Relaxed structures: P6/mmm YSi2(11-20) on Pm-3n W(111)

3 cells of YSi2(11-20) on 2 of W(111), with [1-100] along [10-1]; the film is strained by +3.5% and +1.1% in the plane and −2.0% along its normal. The learned potential PET-MAD placed the film on the substrate, for up to three pairs of terminations. DFT then relaxed up to 6 Å on each side of the interface, with the rest of the substrate held and the rest of the film rigid, and the same atoms of each slab alone.

The strained slab of P6/mmm YSi2(11-20) alone (36 Si and 18 Y atoms), relaxed in r2SCAN+rVV10:
54
Lattice="7.1235 0 0 0 12.3382 0 0 0 24" pbc="T T F"
Si 0.515 4.078 6.973
Si 2.979 4.077 6.973
Si 0.515 8.191 6.973
Si 2.978 8.19 6.973
Si 0.515 12.304 6.973
Si 2.979 12.303 6.973
Y 5.307 2.022 7.223
Y 5.307 6.134 7.223
Y 5.307 10.247 7.223
Y 1.746 2.021 8.986
Si 4.113 4.079 9.018
Si 6.502 4.077 9.017
Y 1.746 6.134 8.986
Si 4.112 8.191 9.018
Si 6.502 8.189 9.017
Y 1.746 10.247 8.986
Si 4.113 12.304 9.019
Si 6.502 12.302 9.017
Y 5.306 2.021 11.036
Si 0.574 4.08 11.018
Si 2.912 4.075 11.016
Y 5.306 6.134 11.035
Si 0.574 8.192 11.018
Si 2.912 8.187 11.016
Y 5.306 10.247 11.035
Si 0.574 12.305 11.018
Si 2.911 12.3 11.016
Y 1.744 2.021 12.974
Si 4.141 4.082 12.981
Si 6.47 4.073 12.983
Y 1.744 6.133 12.974
Si 4.141 8.194 12.981
Si 6.47 8.186 12.983
Y 1.744 10.246 12.974
Si 4.141 12.307 12.981
Si 6.47 12.298 12.983
Y 5.305 2.018 15.034
Si 0.538 4.081 14.97
Si 2.955 4.075 14.97
Y 5.305 6.131 15.034
Si 0.538 8.194 14.97
Si 2.955 8.188 14.97
Y 5.305 10.244 15.034
Si 0.538 12.306 14.97
Si 2.955 12.301 14.97
Y 1.742 2.022 16.742
Y 1.742 6.135 16.742
Y 1.742 10.248 16.742
Si 4.062 4.072 17.037
Si 6.551 4.077 17.034
Si 4.062 8.185 17.037
Si 6.551 8.19 17.034
Si 4.062 12.297 17.037
Si 6.551 12.303 17.034

The interface (36 Si, 64 W and 18 Y atoms), relaxed in r2SCAN+rVV10:
118
Lattice="7.1235 0 0 0 12.3382 0 0 0 35.84" pbc="T T F"
W 1.674 0.272 6.901
W 6.058 1.296 6.901
W 2.984 4.595 6.896
W 5.235 6.441 6.901
W 2.496 7.465 6.901
W 6.546 10.764 6.896
W 3.565 2.057 7.395
W 0.003 8.226 7.395
W 0.815 2.573 8.126
W 5.394 4.174 8.127
W 0.931 5.581 8.122
W 4.377 8.742 8.126
W 1.833 10.343 8.127
W 4.493 11.75 8.122
W 0.004 0 8.952
W 3.566 6.169 8.952
W 2.724 0.523 9.616
W 5.309 2.091 9.616
W 2.655 3.55 9.618
W 6.286 6.692 9.616
W 1.747 8.26 9.616
W 6.217 9.719 9.618
W 0.002 4.113 10.318
W 3.564 10.282 10.318
W 0.887 1.541 11.037
W 4.456 4.627 11.038
W 1.782 6.165 11.038
W 4.449 7.711 11.037
W 0.894 10.796 11.038
W 5.344 12.334 11.038
W 3.562 2.056 11.786
W 0 8.226 11.786
W 6.235 2.571 12.514
W 1.774 4.114 12.522
W 6.238 5.644 12.5
W 2.689 8.73 12.515
W 5.344 10.309 12.522
W 2.669 11.816 12.523
W 3.562 6.168 13.229
W 0.005 0.002 13.254
W 5.38 8.231 13.936
W 4.434 0.554 13.976
W 1.768 2.044 13.99
W 4.427 3.584 13.975
W 0.89 6.694 13.976
W 0.906 9.757 13.965
W 7.09 4.108 14.656
W 3.58 10.298 14.67
W 6.265 1.552 15.436
W 2.65 4.635 15.448
W 5.294 6.166 15.359
W 2.728 7.718 15.438
W 6.264 10.83 15.409
W 1.738 0.007 15.524
W 3.47 2.075 16.187
W 0.068 8.222 16.194
W 4.678 8.806 16.723
W 5.361 4.104 16.834
W 0.71 5.568 16.821
W 1.782 10.172 16.765
W 4.465 11.885 16.767
W 0.922 2.651 16.908
W 3.384 6.2 17.522
W 7.025 12.301 17.7
Si 5.84 6.755 17.907
Si 5.26 1.824 17.96
Si 5.338 10.383 18.675
Y 2.888 3.764 19.046
Si 0.634 10.221 18.992
Y 2.78 0.07 19.14
Si 1.089 6.264 19.119
Si 0.432 1.92 19.248
Y 2.942 8.476 19.26
Si 4.61 6.041 19.878
Si 4.399 1.996 20.787
Si 4.268 10.367 20.913
Y 6.629 4.118 20.979
Y 6.567 8.187 20.972
Si 1.963 2.008 21.102
Si 2.275 6.121 21.094
Si 1.855 10.344 21.07
Y 6.603 12.291 21.152
Si 5.247 6.137 22.811
Si 5.375 2.054 22.926
Si 0.577 6.146 22.917
Si 0.582 2.048 22.984
Y 3.039 4.043 23.043
Y 3.024 8.232 23.02
Si 0.581 10.227 22.998
Si 5.382 10.242 22.956
Y 3.039 12.327 23.067
Si 1.849 2.037 24.947
Si 4.178 2.028 24.95
Y 6.576 4.089 24.94
Si 4.178 6.141 24.95
Si 1.849 6.15 24.947
Y 6.576 8.202 24.94
Si 1.849 10.263 24.947
Si 4.178 10.254 24.95
Y 6.576 12.315 24.94
Si 0.664 2.031 26.936
Si 5.371 2.037 26.936
Si 0.664 6.144 26.936
Si 5.371 6.149 26.936
Si 0.664 10.256 26.936
Si 5.371 10.262 26.936
Y 3.014 4.087 27
Y 3.014 8.199 27
Y 3.014 12.312 27
Y 6.574 4.09 28.708
Y 6.574 8.203 28.708
Y 6.574 12.316 28.708
Si 1.771 2.028 29.003
Si 4.26 2.033 29
Si 1.771 6.14 29.003
Si 4.26 6.146 29
Si 1.771 10.253 29.003
Si 4.26 10.258 29

The slab of Pm-3n W(111) alone (64 W atoms), relaxed in r2SCAN+rVV10:
64
Lattice="7.1235 0 0 0 12.3382 0 0 0 24" pbc="T T F"
W 1.674 0.272 6.794
W 6.058 1.296 6.793
W 2.984 4.595 6.789
W 5.235 6.441 6.794
W 2.496 7.465 6.793
W 6.546 10.764 6.789
W 3.565 2.057 7.287
W 0.003 8.226 7.287
W 0.815 2.573 8.018
W 5.394 4.174 8.02
W 0.931 5.581 8.014
W 4.377 8.742 8.018
W 1.833 10.343 8.02
W 4.493 11.75 8.014
W 0.004 0 8.844
W 3.566 6.169 8.844
W 2.724 0.523 9.508
W 5.309 2.091 9.508
W 2.655 3.55 9.51
W 6.286 6.692 9.508
W 1.747 8.26 9.508
W 6.217 9.719 9.51
W 0.002 4.113 10.21
W 3.564 10.282 10.21
W 0.887 1.541 10.93
W 4.456 4.627 10.93
W 1.782 6.165 10.931
W 4.449 7.711 10.93
W 0.894 10.796 10.93
W 5.344 12.334 10.931
W 3.562 2.056 11.678
W 0 8.226 11.678
W 6.248 2.562 12.407
W 1.792 4.132 12.413
W 6.228 5.65 12.406
W 2.686 8.731 12.407
W 5.353 10.301 12.413
W 2.667 11.819 12.406
W 0.006 0.006 13.13
W 3.568 6.175 13.13
W 4.432 3.604 13.847
W 0.871 9.773 13.847
W 4.466 0.546 13.857
W 1.8 2.04 13.859
W 0.905 6.715 13.857
W 5.361 8.209 13.859
W 0.008 4.116 14.528
W 3.57 10.285 14.528
W 6.29 1.55 15.369
W 2.654 4.675 15.364
W 5.326 6.125 15.371
W 2.728 7.719 15.369
W 6.216 10.844 15.364
W 1.764 12.294 15.371
W 3.556 2.08 16.045
W 7.118 8.249 16.045
W 1.021 2.755 16.631
W 5.44 3.931 16.605
W 0.728 5.756 16.612
W 4.583 8.924 16.631
W 1.879 10.1 16.605
W 4.29 11.925 16.612
W 7.113 0.027 17.242
W 3.551 6.196 17.242
